Relaxed structures: P-3m1 MgCl2(0001) on R-3m YOF(0001)

1 cell of MgCl2(0001) on 1 of YOF(0001), with [2-1-10] along [1-210]; the film is strained by +4.7% and +4.7% in the plane and −3.0% along its normal. The learned potential PET-MAD placed the film on the substrate, for up to three pairs of terminations. DFT then relaxed up to 6 Å on each side of the interface, with the rest of the substrate held and the rest of the film rigid, and the same atoms of each slab alone.

The interface (8 Cl, 6 F, 4 Mg, 6 O and 6 Y atoms), relaxed in r2SCAN+rVV10:
30
Lattice="3.786 0 0 -1.893 3.2788 0 0 0 53.76" pbc="T T F"
F 1.896 1.097 7.132
Y 0 2.186 8.194
O 0.002 0 8.765
O 0.001 2.186 10.45
Y 3.785 0.001 11.013
F 1.893 1.093 12.072
F 0 0 13.428
Y 1.893 1.093 14.475
O 0 2.186 15.03
O 1.893 1.093 16.747
Y 0 2.186 17.303
F 0 0 18.349
F -0.003 2.185 19.715
Y 1.891 3.278 20.766
O 1.891 1.092 21.328
O 1.89 3.278 23.016
Y 1.89 1.092 23.582
F -0.002 2.186 24.631
Cl 1.899 1.099 26.96
Mg 0.006 2.192 28.252
Cl 0.006 0.006 29.563
Cl 0.005 2.197 32.631
Mg 0.004 0.011 33.932
Cl 1.897 1.104 35.235
Cl 0.005 2.197 38.298
Mg 0.004 0.011 39.599
Cl 1.897 1.104 40.902
Cl -0.003 2.192 43.976
Mg 3.78 0.005 45.278
Cl 1.891 1.101 46.59

The strained slab of P-3m1 MgCl2(0001) alone (8 Cl and 4 Mg atoms), relaxed in r2SCAN+rVV10:
12
Lattice="3.786 0 0 -1.893 3.2788 0 0 0 33.6" pbc="T T F"
Cl 1.89 1.107 6.973
Mg -0.005 2.201 8.284
Cl -0.002 0.013 9.586
Cl 0.003 2.201 12.668
Mg 0.002 0.015 13.969
Cl 1.895 1.108 15.271
Cl 0.003 2.201 18.334
Mg 0.002 0.015 19.636
Cl 1.895 1.108 20.938
Cl -0.005 2.196 24.012
Mg 3.779 0.009 25.315
Cl 1.889 1.104 26.627
